Relaxed surfaces of MoS2 (P63/mmc)

Miller indices refer to the conventional cell with roughly a = 3.2 Å, c = 13.0 Å. A slab's termination, or an adsorbate's site, needn't be the most stable one. Unless it was free, the lattice is the bulk crystal's, which may come from another functional.

A (0001) slab (2 Mo and 4 S atoms), relaxed in RPBE:
6
Lattice="3.1844 0 0 -1.5922 2.7577 0 0 0 24.2053" pbc="T T F"
S 1.592 0.919 6.49
Mo 0 1.838 8.063
S 1.592 0.919 9.635
S 0 1.838 14.57
Mo 1.592 0.919 16.143
S 0 1.838 17.715

A (0001) slab with H added as an adsorbate (1 H, 8 Mo and 16 S atoms), relaxed in RPBE with the first 12 atoms held:
25
Lattice="6.3687 0 0 -3.1844 5.5155 0 0 0 24.2053" pbc="T T F"
S 1.592 0.919 5.24
S 4.777 0.919 5.24
S 0 3.677 5.24
S 3.184 3.677 5.24
Mo 0 1.838 6.813
Mo 3.184 1.838 6.813
Mo -1.592 4.596 6.813
Mo 1.592 4.596 6.813
S 1.592 0.919 8.385
S 4.777 0.919 8.385
S 0 3.677 8.385
S 3.184 3.677 8.385
S 0.023 1.849 13.416
S 3.22 1.849 13.417
S 1.622 4.617 13.417
S -1.563 4.61 13.472
Mo 4.807 0.933 15.006
Mo 1.621 0.996 15.012
Mo 0.084 3.659 15.012
Mo 3.159 3.659 15.011
S -1.563 4.61 16.466
S 0.014 1.843 16.608
S 3.229 1.843 16.607
S 1.622 4.628 16.607
H -1.565 4.609 17.844

A (0001) slab with H added as an adsorbate (1 H, 8 Mo and 16 S atoms, net moment 1 μB), relaxed in RPBE with the first 12 atoms held:
25
Lattice="6.3687 0 0 -3.1844 5.5155 0 0 0 24.2053" pbc="T T F"
S 1.592 0.919 5.24
S 4.777 0.919 5.24
S 0 3.677 5.24
S 3.184 3.677 5.24
Mo 0 1.838 6.813
Mo 3.184 1.838 6.813
Mo -1.592 4.596 6.813
Mo 1.592 4.596 6.813
S 1.592 0.919 8.385
S 4.777 0.919 8.385
S 0 3.677 8.385
S 3.184 3.677 8.385
S 3.343 1.783 13.442
S -1.464 4.487 13.442
S 0.103 1.779 13.514
S 1.685 4.543 13.504
Mo 1.739 0.835 14.934
Mo 3.282 3.621 15.043
Mo 4.876 0.864 15.091
Mo 0.098 3.619 15.091
S 3.223 1.782 16.595
S 1.701 4.533 16.638
S -1.523 4.591 16.595
S -0.239 1.977 16.961
H 0.931 1.299 17.137

A (0001) slab with H added as an adsorbate (1 H, 8 Mo and 16 S atoms), relaxed in RPBE with the first 12 atoms held:
25
Lattice="6.3687 0 0 -3.1844 5.5155 0 0 0 24.2053" pbc="T T F"
S 1.592 0.919 5.24
S 4.777 0.919 5.24
S 0 3.677 5.24
S 3.184 3.677 5.24
Mo 0 1.838 6.813
Mo 3.184 1.838 6.813
Mo -1.592 4.596 6.813
Mo 1.592 4.596 6.813
S 1.592 0.919 8.385
S 4.777 0.919 8.385
S 0 3.677 8.385
S 3.184 3.677 8.385
S 3.125 1.807 13.404
S -0.058 1.832 13.45
S -1.629 4.554 13.45
S 1.514 4.554 13.451
Mo 1.59 0.921 15.041
Mo 4.662 0.923 15.041
Mo -0.058 3.646 15.041
Mo 3.127 3.58 15.041
H 3.126 5.484 15.046
S -0.058 1.833 16.632
S -1.629 4.554 16.632
S 1.514 4.554 16.631
S 3.125 1.807 16.678

A (0001) slab with N added as an adsorbate (8 Mo, 1 N and 16 S atoms, net moment 1 μB), relaxed in RPBE with the first 12 atoms held:
25
Lattice="6.3687 0 0 -3.1844 5.5155 0 0 0 24.2053" pbc="T T F"
S 1.592 0.919 5.24
S 4.777 0.919 5.24
S 0 3.677 5.24
S 3.184 3.677 5.24
Mo 0 1.838 6.813
Mo 3.184 1.838 6.813
Mo -1.592 4.596 6.813
Mo 1.592 4.596 6.813
S 1.592 0.919 8.385
S 4.777 0.919 8.385
S 0 3.677 8.385
S 3.184 3.677 8.385
S 0.032 1.82 13.465
S 3.215 1.821 13.465
S -1.56 4.586 13.504
S 1.624 4.599 13.451
Mo 1.624 0.928 15.049
Mo 4.807 0.903 15.047
Mo 0.066 3.663 15.034
Mo 3.183 3.663 15.034
S 0.032 1.831 16.621
S 3.215 1.831 16.621
S -1.559 4.548 16.629
S 1.624 4.589 16.63
N -1.556 4.643 18.165

A (0001) slab with N added as an adsorbate (8 Mo, 1 N and 16 S atoms, net moment 1 μB), relaxed in RPBE with the first 12 atoms held:
25
Lattice="6.3687 0 0 -3.1844 5.5155 0 0 0 24.2053" pbc="T T F"
S 1.592 0.919 5.24
S 4.777 0.919 5.24
S 0 3.677 5.24
S 3.184 3.677 5.24
Mo 0 1.838 6.813
Mo 3.184 1.838 6.813
Mo -1.592 4.596 6.813
Mo 1.592 4.596 6.813
S 1.592 0.919 8.385
S 4.777 0.919 8.385
S 0 3.677 8.385
S 3.184 3.677 8.385
S 3.237 1.754 13.244
S -1.541 4.508 13.245
S 1.64 4.512 13.243
S 0.085 1.732 13.327
Mo 4.812 0.852 14.825
Mo 0.027 3.594 14.825
Mo 3.232 3.593 14.827
Mo 1.695 0.803 14.867
S 3.254 1.764 16.397
S -1.542 4.488 16.396
S 1.64 4.512 16.385
S -0.423 2.026 16.74
N 0.954 1.23 16.889
